Relaxed crystal structures

Mg2Ge3O8 (P4332), no spin, relaxed in r2SCAN:
{"group": "P4_332", "cell": {"a": 8.249}, "sites": [["Mg", "8c", 1.0026, 1.0026, 1.0026], ["Ge", "12d", 0.125, 0.3741, 0.8759], ["O", "8c", 0.3858, 0.3858, 0.3858], ["O", "24e", 0.0949, 0.1428, 0.3963]]}

Ag2MgGeO4 (Pc), no spin, relaxed in r2SCAN:
{"group": "Pn", "cell": {"a": 7.079, "b": 5.58, "c": 5.582, "beta": 90.11}, "sites": [["Ge", "2a", 0, 0.823, 0], ["Mg", "2a", 0.2505, 0.321, -0.0006], ["Ag", "2a", 0.7359, 0.3141, 1.0053], ["Ag", "2a", 0.5115, 0.808, 1.0006], ["O", "2a", 0.2043, 0.6582, 0.9261], ["O", "2a", 0.0297, 0.1264, 0.9255], ["O", "2a", 0.4601, 0.2063, 0.8085], ["O", "2a", 0.8055, 0.7105, 0.8399]]}
